Relaxed point defects in MgHf5N6 (C2/m)

Each is one defect in a periodic cell, named by the atoms that it adds and removes. Nearby atoms may have rearranged, and its site needn't be the most stable one. Unless it was free, the lattice is the bulk crystal's, which may come from another functional.

Lu in place of one Mg atom (Hf30LuMg5N36), relaxed in r2SCAN:
72
Lattice="-3.683 0 10.3889 4.5778 -4.7743 10.3823 9.1556 0 20.7646" pbc="T T T"
Lu 0 0 0
N -0.035 0 3.934
Hf 0.914 -1.585 5.19
Mg -1.842 0 5.194
N 1.855 0 6.458
Hf 2.748 -1.555 7.785
Hf -0.011 0 7.788
N 3.651 -3.157 9.05
N 0.919 -1.575 9.083
N -1.819 0 9.082
N 3.63 0 9.113
Hf -0.914 -1.592 10.389
Hf 4.578 -1.563 10.382
Mg 1.825 0 10.388
N 2.726 -1.574 11.686
N 0.018 0 11.654
Hf 3.653 -3.215 13
Hf 0.903 -1.549 12.989
Hf -1.839 0 13.009
Hf 3.656 0 12.983
N 1.829 -3.197 14.282
N -0.916 -1.575 14.287
N 4.583 -1.571 14.282
N 1.792 0 14.312
Hf 5.492 -3.189 15.572
Hf 2.736 -1.58 15.577
Mg -0.015 0 15.583
Mg 5.488 0 15.57
N 3.68 0 16.842
N 3.644 -3.197 16.871
N 0.89 -1.571 16.872
N 6.388 -1.575 16.867
Hf 7.311 0 18.144
Hf 1.82 -3.215 18.154
Hf 7.326 -3.219 18.167
Hf 4.569 -1.549 18.164
Hf 1.816 0 18.171
N 8.228 -1.617 19.432
N 5.497 -3.199 19.465
N 2.747 -1.574 19.468
N 5.454 0 19.499
Hf 3.664 -3.183 20.771
Hf 9.156 -3.212 20.765
Hf 6.386 -1.592 20.764
Mg 3.648 0 20.766
N 1.843 0 22.04
N 1.822 -3.157 22.104
N 7.304 -3.2 22.068
N 4.553 -1.575 22.07
N 7.291 0 22.071
Hf 5.481 -3.226 23.371
Hf 2.724 -1.555 23.368
Hf 8.231 -1.559 23.382
Hf 5.483 0 23.365
N 3.662 -3.199 24.669
N 9.161 -3.203 24.664
N 6.407 -1.577 24.665
N 3.618 0 24.695
Hf 7.314 -3.194 25.959
Hf 4.558 -1.585 25.964
N 10.966 -3.199 27.249
N 5.508 0 27.22
N 5.468 -3.203 27.254
N 8.221 -1.577 27.253
Hf 9.147 -3.226 28.547
Hf 6.398 -1.559 28.536
N 7.324 -3.2 29.85
Hf 10.964 -3.183 31.147
N 9.131 -3.199 32.453
N 6.4 -1.617 32.486
Hf 7.302 -3.219 33.751
Hf 9.136 -3.189 36.346

Lu in place of one Hf atom (Hf29LuMg6N36), relaxed in r2SCAN:
72
Lattice="-3.683 0 10.3889 4.5778 -4.7743 10.3823 9.1556 0 20.7646" pbc="T T T"
Mg -0.002 0 0.001
N -0.028 0 3.925
Hf 0.921 -1.575 5.202
Mg -1.84 0 5.193
N 1.862 0 6.474
Hf 2.748 -1.552 7.788
Hf -0.013 0 7.793
N 3.67 -3.199 9.088
N 0.919 -1.578 9.084
N -1.874 0 9.121
N 3.638 0 9.116
Hf -0.931 -1.58 10.388
Mg 1.83 0 10.394
N 2.713 -1.618 11.663
N 0.014 0 11.654
Hf 3.657 -3.217 12.98
Hf 0.891 -1.558 12.984
Hf -1.848 0 12.985
Lu 3.657 0 12.98
N 1.833 -3.199 14.279
N -0.926 -1.577 14.285
N 4.601 -1.618 14.296
N 1.772 0 14.323
Hf 5.499 -3.199 15.584
Hf 2.73 -1.589 15.587
Mg -0.015 0 15.581
Mg 5.484 0 15.565
N 3.676 0 16.843
N 3.645 -3.199 16.871
N 0.885 -1.577 16.88
N 6.395 -1.578 16.875
Hf 1.816 -3.225 18.174
Hf 7.326 -3.222 18.171
Hf 4.566 -1.552 18.171
Hf 1.816 0 18.174
Hf 7.327 0 18.166
N 5.497 -3.197 19.466
N 2.746 -1.577 19.468
N 8.247 -1.576 19.47
N 5.452 0 19.485
Hf 3.647 -3.194 20.77
Hf 0.901 -1.589 20.76
Hf 6.393 -1.575 20.757
Mg 3.646 0 20.767
N 7.291 -3.156 22.045
N 1.859 0 22.025
N 7.343 0 22.034
N 1.798 -3.199 22.069
N 4.558 -1.577 22.063
Hf 5.469 -3.216 23.366
Hf 2.74 -1.558 23.364
Hf 8.235 -1.557 23.362
Hf 5.479 0 23.363
N 3.651 -3.198 24.667
N 9.179 -3.156 24.678
N 6.411 -1.575 24.661
N 3.617 0 24.694
Hf 7.308 -3.185 25.97
Hf 4.562 -1.58 25.96
N 5.505 0 27.226
N 5.463 -3.197 27.262
N 10.973 -3.197 27.258
N 8.222 -1.576 27.254
Hf 9.143 -3.222 28.553
Hf 6.393 -1.549 28.556
N 7.324 -3.197 29.85
Hf 5.479 -3.185 31.143
Hf 10.971 -3.199 31.14
N 9.135 -3.198 32.445
N 6.376 -1.575 32.452
Hf 7.317 -3.216 33.746
Hf 9.139 -3.194 36.342

Lu in place of one N atom (Hf30LuMg6N35), relaxed in r2SCAN:
72
Lattice="-3.683 0 10.3889 4.5778 -4.7743 10.3823 9.1556 0 20.7646" pbc="T T T"
Hf 1.001 -1.595 5.201
Hf 2.767 -1.531 7.75
N 3.717 -3.167 9.053
N 0.96 -1.549 9.073
Mg 4.6 -4.718 10.433
Hf 1.868 -3.167 10.369
Hf -0.901 -1.556 10.396
N 2.745 -1.545 11.604
Hf 3.696 -3.126 12.89
Hf 0.932 -1.536 12.95
N 1.814 -3.118 14.185
N 4.633 -1.499 14.21
N 1.798 -0.017 14.234
N -0.875 -1.566 14.251
Lu 3.06 -4.535 15.347
Hf 0.021 -3.135 15.548
Hf 5.54 -3.111 15.535
Hf 2.812 -1.583 15.51
N 6.503 -4.743 16.825
N 3.745 -0.003 16.849
N 3.705 -3.122 16.93
N 0.953 -1.563 16.854
N 6.413 -1.529 16.886
Hf 4.641 -4.746 18.144
Hf 7.34 -3.218 18.14
Hf 1.871 -3.185 18.171
Hf 4.607 -1.55 18.153
N 2.778 -1.545 19.444
N 2.766 -4.692 19.539
N 8.27 -4.744 19.457
N 5.545 -3.173 19.452
N 8.247 -1.54 19.493
Mg 6.437 -4.75 20.733
Hf 3.686 -3.167 20.745
Hf 0.939 -1.561 20.757
Hf 6.452 -1.565 20.765
N 4.615 -4.732 22.038
N 1.842 -3.164 22.009
N 7.325 -3.19 22.025
N 4.588 -1.553 22.049
Hf 8.292 -4.768 23.29
Hf 5.51 -3.178 23.334
Hf 8.268 -1.565 23.301
Hf 2.731 -1.541 23.318
Hf 2.719 -4.742 23.368
N 3.678 -3.233 24.596
N 9.272 -3.219 24.605
N 6.4 -1.613 24.639
Hf 7.542 -3.448 25.771
Hf 4.25 -1.575 25.769
Mg 4.597 -4.751 25.933
Mg 10.11 -4.752 25.918
Mg 6.431 -1.533 26.609
N 11.035 -3.203 27.234
N 5.524 -3.163 27.255
N 8.261 -1.61 27.288
Hf 6.434 -4.758 28.543
Hf 11.944 -4.729 28.534
Hf 9.197 -3.162 28.541
Hf 6.447 -1.541 28.943
N 10.082 -4.754 29.848
N 7.393 -3.257 29.87
Mg 8.275 -4.753 31.131
Hf 5.51 -3.159 31.17
N 6.465 -4.746 32.369
N 11.943 -4.74 32.361
N 9.186 -3.18 32.424
N 6.413 -1.558 32.448
Hf 10.122 -4.748 33.704
Hf 7.335 -3.198 33.722
N 8.214 -4.697 35.009
N 10.075 -4.742 37.641
